Relaxed point defects in Sr2Zr3O8 (C2/m)

Each is one defect in a periodic cell, named by the atoms that it adds and removes. Nearby atoms may have rearranged, and its site needn't be the most stable one. Unless it was free, the lattice is the bulk crystal's, which may come from another functional.

O in place of one Zr atom (O41Sr10Zr14, charge +2, atomic moments summing to 1.7 μB), loosely relaxed in r2SCAN:
65
Lattice="-7.8644 -3.2905 5.1696 2.0556 -3.2905 10.25 -5.9281 9.8716 0.0297" pbc="T T T"
O -5.607 3.303 2.115
O -5.546 6.645 2.233
O -2.268 3.182 2.546
Zr -6.862 5.074 2.492
O -8.156 6.732 2.462
Zr -6.73 8.271 2.646
O -2.289 0.011 3.066
Sr -4.202 3.27 4.206
Sr -9.873 6.623 4.165
O -6.485 4.821 4.513
O -0.541 -1.447 4.583
O -6.412 1.945 4.634
O -6.268 -2.154 4.706
O -12.168 5.45 4.724
Zr -1.992 0.041 5.185
Zr -7.855 3.365 5.153
O -12.806 6.572 5.19
O -3.394 -1.397 5.687
O -3.358 1.489 5.744
O -9.291 1.885 5.661
O -9.323 4.762 5.713
O -3.391 5.085 5.67
Sr -11.426 3.272 5.945
Sr -5.516 0.062 5.96
Sr -5.634 6.563 5.951
O -7.527 3.292 7.247
O -1.591 0.019 7.254
O -7.524 -0.045 7.352
O -7.571 6.571 7.45
O -7.466 -3.262 7.494
Zr -8.844 1.515 7.637
Zr -3.059 4.92 7.636
Zr -2.927 -1.736 7.718
Zr -8.86 5.019 7.723
Zr -8.704 -1.65 7.815
Zr -2.897 1.766 7.793
O -4.211 -3.293 8.011
O -4.241 6.553 8.038
O -4.24 3.311 8.087
O -4.236 -0.005 8.194
O -10.175 3.237 8.19
Sr -6.134 -3.275 9.544
Sr -0.327 -0.07 9.524
Sr -6.247 3.275 9.493
O -2.455 -1.476 9.738
O -8.394 1.794 9.687
O -8.386 -1.803 9.778
O -2.436 1.372 9.763
O -8.377 4.669 9.757
Zr -3.914 -0.052 10.287
Zr -9.78 3.224 10.259
O 0.494 -2.579 10.752
O -5.352 1.377 10.786
O -5.42 5.955 10.761
O -5.297 -1.493 10.926
O -11.227 4.716 10.857
Sr -1.967 -3.342 11.241
Sr -7.56 0.025 11.218
O -9.481 3.273 12.375
Zr -5.036 -4.969 12.797
O -9.495 0.089 12.841
O -3.639 -3.392 12.929
Zr -4.935 -1.764 12.942
O -6.248 -3.344 13.167
O -6.173 0.033 13.323

O in place of one Zr atom (O41Sr10Zr14, charge -2), loosely relaxed in r2SCAN:
65
Lattice="-7.8644 -3.2905 5.1696 2.0556 -3.2905 10.25 -5.9281 9.8716 0.0297" pbc="T T T"
O -1.274 1.591 0.54
O -5.639 3.231 2.133
O -5.615 6.423 2.386
O -2.715 3.734 2.645
Zr -6.941 4.957 2.583
Zr -6.9 8.101 2.619
O -8.251 6.488 2.722
O -2.428 -0.375 3.119
Sr -4.279 3.325 4.348
Sr -10.078 6.637 4.326
O -6.332 -1.899 4.64
O -0.48 -1.48 4.594
O -6.447 1.876 4.639
O -6.457 4.726 4.617
Zr -1.858 0.094 5.025
Zr -7.876 3.315 5.227
Zr -13.595 6.537 5.395
O -3.391 1.441 5.687
O -9.404 2.013 5.7
O -3.388 5.187 5.719
O -3.357 -1.43 5.763
O -9.263 4.809 5.777
Sr -5.459 -0.007 5.884
Sr -5.557 6.574 5.988
Sr -11.553 3.363 6.106
O -8.336 -1.415 6.931
O -7.766 -0.065 6.909
O -13.091 5.943 7.233
O -1.609 0.048 7.278
O -7.509 3.318 7.281
O -7.464 6.606 7.542
Zr -2.841 -1.692 7.7
Zr -9.066 1.51 7.712
Zr -2.919 1.73 7.698
Zr -2.941 4.865 7.727
Zr -8.804 5.057 7.789
O -4.147 -3.249 8.049
O -4.252 3.309 7.963
O -4.264 -0.003 8.198
O -10.152 3.401 8.251
O -4.189 6.573 8.268
Sr -6.239 -3.29 9.444
Sr -0.297 0.14 9.483
Sr -6.196 3.312 9.518
O -2.497 1.472 9.73
O -8.416 1.812 9.69
O -2.37 -1.372 9.76
O -8.322 4.726 9.826
O -8.258 -1.945 9.992
Zr -3.88 -0.027 10.29
Zr -9.784 3.31 10.332
O -5.352 1.377 10.806
O -5.308 5.263 10.835
O -5.296 -1.466 10.856
O -11.239 4.719 10.911
Sr -7.537 -0.023 11.129
Sr -1.519 -3.226 11.221
O -9.438 3.29 12.406
O -9.493 0.008 12.631
O -3.554 -3.305 12.678
Zr -4.878 -4.883 12.903
Zr -4.881 -1.744 12.874
O -6.179 -3.324 13.153
O -6.212 -0.055 13.358
O -10.209 1.871 14.855

O in place of one Zr atom (O41Sr10Zr14, charge -4), loosely relaxed in r2SCAN:
65
Lattice="-7.8644 -3.2905 5.1696 2.0556 -3.2905 10.25 -5.9281 9.8716 0.0297" pbc="T T T"
Zr -0.023 -0.004 0.111
O -5.611 3.189 2.115
O -5.575 6.429 2.367
O -3.042 4.276 2.489
Zr -6.897 4.941 2.594
Zr -6.888 8.078 2.59
O -8.22 6.422 2.822
O -2.199 3.063 2.859
O -2.455 -0.458 3.11
Sr -4.209 3.277 4.345
Sr -10.132 6.622 4.356
O -6.396 -1.897 4.636
O -0.466 -1.514 4.582
O -6.391 1.852 4.601
O -6.38 4.678 4.614
Zr -1.88 0.033 5
Zr -7.832 3.277 5.211
O -3.379 1.388 5.698
O -9.21 1.864 5.707
O -9.263 4.741 5.725
O -3.347 5.181 5.69
O -3.379 -1.449 5.758
Sr -5.561 -0.02 6.018
Sr -5.519 6.552 5.973
Sr -11.462 3.252 6.094
O -7.331 -3.746 7.189
O -1.564 -0.011 7.261
O -7.495 3.385 7.272
O -7.451 6.61 7.49
O -7.211 0.419 7.639
Zr -2.83 -1.702 7.685
Zr -2.824 1.7 7.675
Zr -2.862 4.844 7.725
Zr -8.809 1.446 7.762
Zr -8.804 5.057 7.76
O -4.174 3.268 7.924
O -4.164 -3.241 7.991
O -4.176 -0.006 8.196
O -4.163 6.506 8.166
O -10.161 3.531 8.258
Sr -6.262 -3.28 9.39
Sr -6.175 3.213 9.423
Sr -0.229 -0.02 9.535
O -2.429 1.434 9.716
O -2.405 -1.425 9.755
O -8.43 1.911 9.782
O -8.302 4.754 9.78
O -8.275 -2.011 10.01
Zr -3.845 -0.039 10.268
Zr -9.81 3.365 10.297
O 0.583 -2.018 10.488
O -5.292 -1.467 10.822
O -5.302 1.377 10.815
O -5.313 5.047 10.812
O -11.276 4.747 10.906
Sr -7.49 -0.035 10.982
Sr -1.441 -3.26 11.163
O -9.42 3.334 12.397
O -3.55 -3.321 12.614
O -9.412 -0.023 12.56
Zr -4.86 -1.762 12.846
Zr -4.86 -4.889 12.903
O -6.163 -3.321 13.151
O -6.172 -0.059 13.342
O -10.192 1.811 14.828

O in place of one Zr atom (O41Sr10Zr14, charge -6), loosely relaxed in r2SCAN:
65
Lattice="-7.8644 -3.2905 5.1696 2.0556 -3.2905 10.25 -5.9281 9.8716 0.0297" pbc="T T T"
O -5.613 3.236 2.128
O -0.739 0.38 2.193
O -5.564 6.336 2.52
Zr -6.97 4.986 2.618
Zr -6.805 8.171 2.566
O -2.516 3.556 2.765
O -8.238 6.467 2.754
O -2.76 -0.758 3.288
Sr -4.244 3.347 4.325
Sr -10.096 6.829 4.266
O -0.478 -1.436 4.601
O -6.454 1.883 4.604
O -6.442 4.692 4.644
O -6.43 -1.811 4.66
Zr -1.964 0.027 4.98
Zr -7.899 3.313 5.224
Zr -7.865 -3.226 5.473
O -3.36 5.253 5.626
O -3.44 1.444 5.692
O -9.289 4.834 5.714
O -9.309 1.939 5.771
O -3.451 -1.384 5.872
Sr -5.537 6.6 5.908
Sr -5.584 0.057 6.042
Sr -11.596 3.529 6.132
O -12.72 5.464 7.072
O -7.477 3.498 7.246
O -1.61 0.043 7.289
O -7.474 6.66 7.44
O -7.252 0.458 7.664
Zr -2.843 1.763 7.669
Zr -2.923 4.937 7.702
Zr -8.816 5.113 7.748
Zr -2.827 -1.665 7.758
Zr -8.89 1.453 7.804
O -4.207 3.322 7.905
O -4.15 -3.187 8.092
O -4.192 6.554 8.055
O -4.208 0.054 8.228
O -10.128 3.491 8.237
Sr -6.403 -3.159 9.224
Sr -6.209 3.255 9.416
Sr -0.265 0.071 9.537
O -2.478 1.536 9.729
O -2.417 -1.352 9.813
O -8.432 1.979 9.826
O -8.295 4.83 9.771
O 0.539 -2.006 10.113
O -8.385 -1.949 10.127
Zr -3.866 0.04 10.287
Zr -9.812 3.463 10.311
O -5.326 -1.399 10.808
O -5.334 1.423 10.818
O -5.244 5.005 10.759
O -11.304 4.836 10.876
Sr -7.524 0.021 11.009
Sr -1.285 -3.172 11.267
O -9.452 3.435 12.38
O -9.455 0.035 12.541
O -3.605 -3.286 12.607
Zr -4.868 -1.732 12.82
Zr -4.982 -4.853 12.929
O -6.224 -3.231 13.128
O -6.227 -0.041 13.348
O -10.172 1.958 14.719

O in place of one Zr atom (O41Sr10Zr14, charge +3, atomic moments summing to 0.8 μB), loosely relaxed in r2SCAN:
65
Lattice="-7.8644 -3.2905 5.1696 2.0556 -3.2905 10.25 -5.9281 9.8716 0.0297" pbc="T T T"
O -5.603 3.315 2.113
O -5.583 6.645 2.185
Zr -6.862 5.035 2.48
O -8.189 6.715 2.453
O -2.289 3.204 2.566
Zr -6.818 8.204 2.606
O -2.265 0.017 3.034
Sr -4.213 3.295 4.231
Sr -9.883 6.602 4.185
O -0.504 -1.438 4.504
O -6.507 4.842 4.51
O -6.402 1.964 4.646
O -6.282 -2.174 4.79
O -12.187 5.461 4.804
Zr -7.861 3.371 5.148
Zr -1.981 0.042 5.173
O -12.854 6.568 5.203
O -3.366 -1.393 5.658
O -3.317 1.499 5.722
O -9.296 1.89 5.665
O -9.338 4.748 5.725
O -3.394 5.097 5.696
Sr -5.506 0.079 5.946
Sr -11.431 3.252 5.954
Sr -5.624 6.579 5.953
O -1.577 0.02 7.23
O -7.546 -0.048 7.311
O -7.537 3.291 7.253
O -7.415 -3.268 7.436
O -7.565 6.567 7.44
Zr -8.827 1.55 7.637
Zr -2.917 -1.738 7.704
Zr -3.065 4.917 7.651
Zr -8.863 5.029 7.731
Zr -8.786 -1.581 7.781
Zr -2.889 1.777 7.792
O -4.221 -3.283 7.992
O -4.244 3.305 8.081
O -4.239 6.556 8.081
O -4.219 -0.001 8.176
O -10.176 3.234 8.211
Sr -0.317 -0.068 9.511
Sr -6.241 3.276 9.498
Sr -6.096 -3.282 9.555
O -8.339 -1.825 9.698
O -2.45 -1.476 9.72
O -8.392 1.797 9.695
O -2.431 1.363 9.755
O -8.381 4.673 9.763
Zr -3.914 -0.057 10.273
Zr -9.767 3.225 10.28
O 0.496 -2.581 10.76
O -5.369 1.352 10.779
O -5.426 5.962 10.773
O -5.259 -1.519 10.936
O -11.209 4.729 10.888
Sr -1.991 -3.339 11.24
Sr -7.569 0.006 11.212
O -9.489 3.27 12.417
Zr -5.028 -4.968 12.824
O -9.49 0.104 12.862
O -3.622 -3.409 12.984
Zr -4.921 -1.778 12.959
O -6.238 -3.343 13.181
O -6.166 0.02 13.317

O in place of one Zr atom (O41Sr10Zr14, charge +1, atomic moments summing to 0.9 μB), loosely relaxed in r2SCAN:
65
Lattice="-7.8644 -3.2905 5.1696 2.0556 -3.2905 10.25 -5.9281 9.8716 0.0297" pbc="T T T"
O -1.599 0.815 0.623
O -5.605 3.289 2.114
O -5.571 6.663 2.192
Zr -6.865 5.09 2.49
O -8.172 6.705 2.488
O -2.279 3.23 2.582
Zr -6.768 8.314 2.573
O -2.33 0.004 3.115
Sr -4.205 3.254 4.217
Sr -9.896 6.633 4.174
O -6.463 4.803 4.508
O -0.553 -1.446 4.561
O -6.413 1.924 4.631
O -6.311 -2.171 4.679
Zr -7.852 3.353 5.142
Zr -1.966 0.03 5.176
O -12.776 6.524 5.229
O -3.406 -1.402 5.699
O -9.282 1.879 5.661
O -9.314 4.758 5.701
O -3.378 5.081 5.653
O -3.365 1.475 5.762
Sr -11.425 3.266 5.939
Sr -5.635 6.574 5.92
Sr -5.519 0.038 5.962
O -7.516 3.311 7.243
O -7.538 -0.05 7.338
O -1.589 -0.002 7.273
O -7.563 6.574 7.441
O -7.468 -3.242 7.55
Zr -8.824 1.519 7.646
Zr -3.059 4.916 7.632
Zr -2.932 -1.74 7.717
Zr -8.86 5.027 7.72
Zr -8.752 -1.655 7.76
Zr -2.882 1.753 7.79
O -4.224 -3.299 8.003
O -4.245 6.543 7.999
O -4.231 3.305 8.085
O -4.24 -0.012 8.198
O -10.167 3.249 8.182
Sr -6.219 3.35 9.521
Sr -6.156 -3.271 9.552
Sr -0.299 -0.151 9.566
O -2.479 -1.484 9.741
O -8.371 1.823 9.688
O -8.379 4.685 9.748
O -8.419 -1.795 9.773
O -2.426 1.36 9.768
Zr -3.912 -0.047 10.291
Zr -9.779 3.239 10.262
O -5.343 1.397 10.782
O -11.237 4.708 10.849
O -5.323 -1.472 10.923
O -5.384 5.949 10.863
Sr -1.858 -3.337 11.246
Sr -7.553 0.027 11.195
O -9.474 3.274 12.36
Zr -5.037 -4.976 12.798
O -9.489 0.079 12.819
O -3.636 -3.393 12.898
Zr -4.922 -1.769 12.93
O -6.246 -3.347 13.159
O -6.174 0.031 13.321
O -10.096 2.121 14.917

O in place of one Zr atom (O41Sr10Zr14, charge -1, atomic moments summing to 0.9 μB), loosely relaxed in r2SCAN:
65
Lattice="-7.8644 -3.2905 5.1696 2.0556 -3.2905 10.25 -5.9281 9.8716 0.0297" pbc="T T T"
O -1.137 1.693 0.824
O -5.634 3.224 2.131
O -5.619 6.447 2.366
O -2.638 3.659 2.602
Zr -6.934 4.966 2.572
Zr -6.925 8.119 2.618
O -8.256 6.497 2.707
O -2.429 -0.342 3.102
Sr -4.268 3.311 4.314
Sr -10.08 6.623 4.323
O -0.483 -1.461 4.572
O -6.446 1.872 4.648
O -6.452 4.73 4.604
O -6.412 -1.911 4.678
Zr -1.85 0.116 5.009
Zr -7.858 3.319 5.225
Zr -13.581 6.399 5.301
O -3.354 -1.432 5.739
O -3.391 1.441 5.676
O -9.364 1.978 5.715
O -3.385 5.19 5.679
Sr -5.424 -0.01 5.849
O -9.284 4.786 5.771
Sr -5.559 6.586 5.953
Sr -11.547 3.33 6.078
O -8.31 -1.339 7.143
O -7.708 -0.116 7.124
O -7.201 -3.87 7.169
O -1.596 0.055 7.264
O -7.511 3.339 7.283
O -7.464 6.603 7.508
Zr -2.832 -1.687 7.671
Zr -2.921 1.708 7.694
Zr -2.941 4.834 7.65
Zr -9.101 1.608 7.755
Zr -8.805 5.082 7.767
O -4.249 3.301 7.939
O -4.15 -3.238 8.031
O -4.257 -0.021 8.185
O -4.209 6.548 8.249
O -10.175 3.388 8.251
Sr -6.232 -3.283 9.421
Sr -0.315 0.141 9.497
Sr -6.198 3.305 9.504
O -2.493 1.459 9.725
O -8.425 1.842 9.721
O -2.342 -1.385 9.755
O -8.341 4.74 9.807
O -8.27 -1.912 9.906
Zr -3.877 -0.049 10.288
Zr -9.781 3.352 10.358
O -5.341 1.363 10.797
O -5.35 5.283 10.814
O -5.29 -1.488 10.86
O -11.246 4.741 10.919
Sr -7.531 -0.026 11.112
Sr -1.596 -3.266 11.236
O -9.452 3.301 12.415
O -9.501 -0.007 12.6
O -3.575 -3.317 12.725
Zr -4.906 -4.88 12.914
Zr -4.9 -1.734 12.886
O -6.199 -3.327 13.188
O -6.212 -0.056 13.355
O -10.199 1.81 14.816

O in place of one Zr atom (O41Sr10Zr14, charge -3, atomic moments summing to 0.9 μB), loosely relaxed in r2SCAN:
65
Lattice="-7.8644 -3.2905 5.1696 2.0556 -3.2905 10.25 -5.9281 9.8716 0.0297" pbc="T T T"
Zr -0.028 0.037 0.113
O -5.569 3.201 2.14
O -5.553 6.429 2.397
Zr -6.885 4.964 2.587
Zr -6.884 8.091 2.587
O -2.92 4.158 2.695
O -8.217 6.431 2.799
O -2.223 2.99 2.906
O -2.444 -0.442 3.1
Sr -10.129 6.625 4.331
Sr -4.362 3.244 4.506
O -6.39 -1.887 4.614
O -0.465 -1.482 4.574
O -6.449 1.835 4.618
O -6.439 4.666 4.639
Zr -1.878 0.046 4.995
Zr -7.915 3.278 5.151
O -3.394 1.385 5.706
O -9.266 1.824 5.74
O -9.297 4.729 5.721
O -3.374 5.174 5.673
O -3.369 -1.456 5.751
Sr -5.522 -0.045 5.992
Sr -5.538 6.575 5.955
Sr -11.496 3.329 6.068
O -7.316 -3.748 7.175
O -1.562 -0.004 7.25
O -7.519 3.316 7.261
O -7.457 6.583 7.488
Zr -2.82 -1.707 7.675
O -7.152 0.387 7.66
Zr -8.634 1.517 7.731
Zr -2.827 1.704 7.683
Zr -2.881 4.856 7.727
Zr -8.828 5.055 7.761
O -4.192 3.268 7.905
O -4.165 -3.245 7.994
O -4.158 -0.015 8.203
O -10.178 3.498 8.236
O -4.178 6.538 8.16
Sr -6.264 -3.255 9.384
Sr -0.213 -0.032 9.451
Sr -6.146 3.245 9.453
O -2.383 -1.422 9.747
O -2.409 1.441 9.729
O -8.428 1.878 9.76
O -8.311 4.725 9.759
O -8.309 -1.959 9.965
Zr -3.824 -0.04 10.269
Zr -9.832 3.342 10.272
O 0.601 -1.952 10.586
O -5.274 -1.455 10.825
O -5.281 1.381 10.819
O -5.307 5.079 10.808
O -11.265 4.745 10.878
Sr -7.481 -0.026 11.016
Sr -1.449 -3.271 11.141
O -9.434 3.32 12.375
O -3.526 -3.32 12.613
O -9.424 -0.012 12.574
Zr -4.832 -1.778 12.832
Zr -4.85 -4.892 12.875
O -6.152 -3.318 13.103
O -6.182 -0.066 13.322
O -10.211 1.836 14.817

O in place of one Zr atom (O41Sr10Zr14, charge -5, atomic moments summing to 0.9 μB), loosely relaxed in r2SCAN:
65
Lattice="-7.8644 -3.2905 5.1696 2.0556 -3.2905 10.25 -5.9281 9.8716 0.0297" pbc="T T T"
O -5.634 3.247 2.129
O -0.24 0.404 2.231
O -5.583 6.352 2.475
Zr -6.986 4.988 2.622
Zr -6.8 8.155 2.58
O -2.51 3.546 2.751
O -8.228 6.523 2.802
O -2.58 -0.525 3.167
Sr -4.249 3.337 4.306
Sr -10.14 6.737 4.301
O -6.419 -1.829 4.639
O -0.477 -1.438 4.59
O -6.459 1.884 4.608
O -6.454 4.707 4.637
Zr -1.949 0.056 4.997
Zr -7.893 3.309 5.231
Zr -7.855 -3.246 5.354
O -3.397 5.249 5.641
O -3.442 1.442 5.698
O -9.31 4.82 5.714
O -3.428 -1.395 5.808
O -9.328 1.949 5.759
Sr -5.567 6.596 5.945
Sr -5.601 0.046 6.046
Sr -11.573 3.458 6.095
O -12.74 5.465 7.056
O -7.495 3.505 7.249
O -1.612 0.04 7.298
O -7.5 6.661 7.472
Zr -2.856 -1.646 7.732
O -7.246 0.501 7.665
Zr -2.854 1.751 7.673
Zr -2.93 4.912 7.686
Zr -8.845 5.105 7.741
Zr -8.899 1.459 7.793
O -4.215 3.32 7.924
O -4.178 -3.183 8.05
O -4.194 6.566 8.119
O -4.22 0.053 8.22
O -10.161 3.48 8.228
Sr -6.349 -3.166 9.32
Sr -6.225 3.262 9.412
Sr -0.274 0.042 9.569
O -2.481 1.521 9.735
O -2.445 -1.361 9.794
O -8.452 1.974 9.825
O -8.337 4.817 9.766
O -8.365 -1.947 10.127
O 0.526 -2.024 10.285
Zr -3.882 0.04 10.288
Zr -9.837 3.431 10.291
O -5.333 -1.399 10.825
O -5.351 1.436 10.825
O -5.275 5.064 10.809
O -11.318 4.821 10.883
Sr -7.528 0.029 11.011
Sr -1.42 -3.225 11.174
O -9.46 3.418 12.368
O -9.468 0.033 12.54
O -3.6 -3.274 12.601
Zr -4.893 -1.723 12.839
Zr -4.943 -4.841 12.898
O -6.218 -3.253 13.153
O -6.235 -0.031 13.35
O -10.182 1.924 14.719

Sr in place of one O atom (O39Sr11Zr15, charge +2), loosely relaxed in r2SCAN:
65
Lattice="-7.8644 -3.2905 5.1696 2.0556 -3.2905 10.25 -5.9281 9.8716 0.0297" pbc="T T T"
O -1.411 1.394 0.632
O -5.621 3.31 2.179
O -5.711 6.628 2.538
Zr -6.937 5.035 2.648
Zr -7.141 8.142 2.682
O -2.332 3.325 2.758
O -8.351 6.511 2.829
O -2.324 0.036 3.074
Sr -4.213 3.309 4.316
Sr -10.217 6.683 4.38
O -6.516 -1.88 4.601
O -0.57 -1.377 4.596
O -6.345 1.872 4.618
O -6.361 4.725 4.647
Zr -1.984 0.021 5.208
Zr -7.624 3.286 5.306
O -3.45 -1.406 5.747
O -3.465 1.41 5.692
O -9.109 1.795 5.696
O -3.379 5.198 5.665
O -9.253 4.714 5.787
Sr -5.582 6.649 5.925
Sr -5.674 -0.045 6.004
Sr -11.734 4.589 6.997
O -1.67 -0.004 7.262
O -7.447 3.318 7.35
O -7.513 6.69 7.54
O -7.553 0.031 7.625
Zr -3.017 4.88 7.641
Zr -3.011 -1.713 7.747
Zr -8.899 1.595 7.745
Zr -3.091 1.709 7.674
Zr -8.877 -1.489 7.816
Zr -8.654 5.057 7.799
O -4.309 3.323 7.918
O -4.258 -3.398 7.967
O -4.297 0.015 8.238
O -4.294 6.542 8.162
O -10.1 3.342 8.252
Sr -0.263 -0.142 9.448
O -2.402 1.451 9.65
Sr -6.166 3.284 9.564
Sr -6.215 -3.183 9.696
O -2.482 -1.414 9.749
O -8.407 -1.848 9.789
O -8.377 1.901 9.755
O -8.313 4.749 9.802
Zr -3.989 6.576 10.221
Zr -9.767 3.329 10.34
Zr -3.824 0.07 10.356
O -5.32 -1.336 10.898
O -5.291 1.455 10.892
O -11.259 4.733 10.864
O -5.355 5.185 10.899
Sr -7.496 0.058 11.033
Sr -1.634 -3.242 11.141
O -9.496 3.315 12.428
O -9.556 -0.011 12.524
O -3.587 -3.274 12.634
Zr -4.871 -4.827 12.845
Zr -4.892 -1.708 12.882
O -6.214 -3.276 13.051
O -6.254 0.001 13.469
Sr -8.576 -0.103 14.668
O -10.258 1.815 14.872

Sr in place of one O atom (O39Sr11Zr15, charge +4), loosely relaxed in r2SCAN:
65
Lattice="-7.8644 -3.2905 5.1696 2.0556 -3.2905 10.25 -5.9281 9.8716 0.0297" pbc="T T T"
O -1.33 1.385 0.654
O -5.504 3.283 2.061
O -5.634 6.714 2.312
Zr -6.788 4.935 2.522
Zr -1.178 1.946 2.629
Zr -7.261 7.968 2.583
O -2.401 3.451 2.744
O -8.329 6.373 2.786
O -2.302 -0.002 2.926
O -0.465 -1.369 4.371
Sr -4.245 3.344 4.409
Sr -10.228 6.489 4.43
O -6.388 4.72 4.543
O -6.477 -1.924 4.624
O -6.388 1.893 4.623
Zr -2.189 0.02 5.003
Zr -7.866 3.305 5.078
O -3.429 -1.455 5.601
O -3.479 1.396 5.657
O -9.289 1.878 5.676
O -9.281 4.677 5.704
O -3.299 5.207 5.682
Sr -11.473 3.171 5.763
Sr -5.568 6.505 5.936
Sr -5.67 -0.001 6.001
O -1.498 -0.024 7.038
O -7.484 3.3 7.214
O -7.452 6.631 7.45
O -7.622 0.047 7.532
Zr -2.915 -1.745 7.625
Zr -2.839 4.796 7.64
Zr -8.835 1.685 7.679
Zr -2.871 1.69 7.654
Zr -8.665 5.038 7.667
O -4.188 -3.343 7.762
O -4.157 3.276 7.856
O -4.198 -0.03 8.099
O -4.273 6.581 8.086
O -10.198 3.414 8.214
Sr -11.912 5.124 8.504
Sr -6.086 3.275 9.398
Sr -0.222 -0.042 9.486
O -2.427 -1.45 9.615
O -2.415 1.329 9.618
O -8.57 -1.762 9.737
O -8.331 1.942 9.693
O -8.296 4.739 9.697
Zr -3.994 6.57 10.007
Zr -3.912 -0.085 10.173
Zr -9.675 3.321 10.336
O -5.235 1.42 10.769
O -11.253 4.795 10.849
O -5.323 -1.443 10.9
O -5.273 5.175 10.872
Sr -1.603 -3.252 10.991
Sr -7.024 -3.147 11.008
Sr -7.469 0.162 11.078
O -9.407 3.322 12.4
O -9.4 -0.025 12.646
O -3.414 -3.301 12.655
Zr -4.684 -4.832 12.86
Zr -4.67 -1.686 12.889
O -6.043 -3.286 13.155
O -6.08 0.003 13.262
O -10.377 1.864 14.886

Sr in place of one O atom (O39Sr11Zr15, charge +3, atomic moments summing to 0.3 μB), loosely relaxed in r2SCAN:
65
Lattice="-7.8644 -3.2905 5.1696 2.0556 -3.2905 10.25 -5.9281 9.8716 0.0297" pbc="T T T"
O -1.377 1.399 0.6
O -5.51 3.281 2.063
O -5.597 6.692 2.324
Zr -6.796 4.971 2.531
Zr -7.179 8.045 2.545
O -2.342 3.371 2.72
O -8.279 6.43 2.765
O -2.319 -0.005 2.926
O -0.52 -1.399 4.438
Sr -4.213 3.33 4.367
Sr -10.2 6.508 4.396
O -6.378 4.709 4.545
O -6.454 -1.907 4.614
O -6.379 1.882 4.613
Zr -2.192 0.011 4.993
Zr -7.853 3.294 5.086
O -3.444 -1.447 5.624
O -3.484 1.398 5.668
O -9.293 1.876 5.674
O -9.265 4.687 5.692
O -3.317 5.199 5.677
Sr -11.472 3.187 5.777
Sr -5.557 6.5 5.943
Sr -5.653 -0.019 6.007
O -1.504 -0.014 7.047
O -7.487 3.284 7.215
O -7.582 0.058 7.535
O -7.442 6.626 7.46
Zr -2.899 -1.739 7.635
Zr -8.853 1.644 7.681
Zr -2.876 1.705 7.658
Zr -2.868 4.817 7.66
Zr -8.663 5.026 7.665
O -4.149 -3.339 7.781
Zr -8.926 -1.43 7.763
O -4.172 3.279 7.874
O -4.197 -0.024 8.111
O -4.234 6.575 8.135
O -10.211 3.42 8.196
Sr -11.932 5.208 8.46
Sr -6.114 3.268 9.402
Sr -0.243 -0.041 9.49
O -2.437 -1.443 9.629
O -2.427 1.344 9.629
O -8.37 1.932 9.693
O -8.315 4.732 9.694
O -8.583 -1.764 9.755
Zr -3.952 6.557 10.129
Zr -3.919 -0.072 10.185
Zr -9.719 3.332 10.315
O -5.25 1.424 10.777
O -11.284 4.79 10.843
O -5.337 5.161 10.808
O -5.337 -1.437 10.893
Sr -1.599 -3.257 10.989
Sr -7.03 -3.154 11
Sr -7.481 0.163 11.086
O -9.417 3.327 12.38
O -3.44 -3.309 12.635
O -9.413 -0.013 12.64
Zr -4.719 -4.852 12.876
Zr -4.677 -1.692 12.876
O -6.065 -3.279 13.156
O -6.087 0.005 13.272
O -10.33 1.855 14.869

Sr in place of one Zr atom (O40Sr11Zr14, charge -2), loosely relaxed in r2SCAN:
65
Lattice="-7.8644 -3.2905 5.1696 2.0556 -3.2905 10.25 -5.9281 9.8716 0.0297" pbc="T T T"
O -5.581 3.263 2.119
O -5.578 6.503 2.354
Zr -6.901 4.998 2.585
Zr -6.902 8.105 2.596
O -2.424 3.617 2.765
O -8.225 6.5 2.833
O -2.368 -0.26 3.114
Sr -4.222 3.314 4.327
Sr -10.168 6.626 4.352
O -6.449 -1.888 4.63
O -0.478 -1.516 4.596
O -6.427 1.887 4.594
O -6.404 4.712 4.592
Zr -1.887 -0.051 5.133
Zr -7.871 3.322 5.164
O -3.362 1.403 5.685
O -9.314 1.95 5.689
O -9.302 4.777 5.713
O -3.354 5.182 5.675
O -3.404 -1.445 5.761
Sr -5.557 0.026 5.964
Sr -11.497 3.314 6.022
Sr -5.557 6.538 5.995
O -7.425 -3.575 7.186
O -7.502 3.44 7.232
O -1.599 -0.029 7.282
O -7.37 0.366 7.52
O -7.508 6.628 7.514
Zr -2.913 -1.713 7.735
Sr -8.805 -1.527 7.727
Zr -8.847 1.631 7.736
Zr -2.879 1.72 7.683
Zr -2.871 4.841 7.682
Zr -8.837 5.07 7.734
O -4.201 3.286 7.904
O -4.228 -3.256 7.996
O -4.194 6.516 8.141
O -4.224 0.019 8.198
O -10.172 3.448 8.232
Sr -6.185 3.243 9.415
Sr -6.212 -3.325 9.484
Sr -0.254 0.019 9.479
O -2.443 1.447 9.716
O -8.344 4.76 9.75
O -2.442 -1.415 9.76
O -8.381 1.941 9.787
O -8.296 -1.994 10.022
Zr -3.867 0.005 10.282
Zr -9.8 3.353 10.305
Zr -3.916 6.508 10.278
O 0.564 -2.003 10.518
O -5.299 -1.437 10.832
O -5.318 1.414 10.82
O -5.337 5.053 10.817
O -11.275 4.734 10.907
Sr -1.536 -3.309 11.093
Sr -7.487 0.009 11.078
O -9.435 3.325 12.395
O -3.542 -3.306 12.624
O -9.433 -0.021 12.593
Zr -4.844 -1.734 12.842
Zr -4.865 -4.862 12.887
O -6.162 -3.288 13.114
O -6.173 -0.015 13.315
O -10.245 1.829 14.819
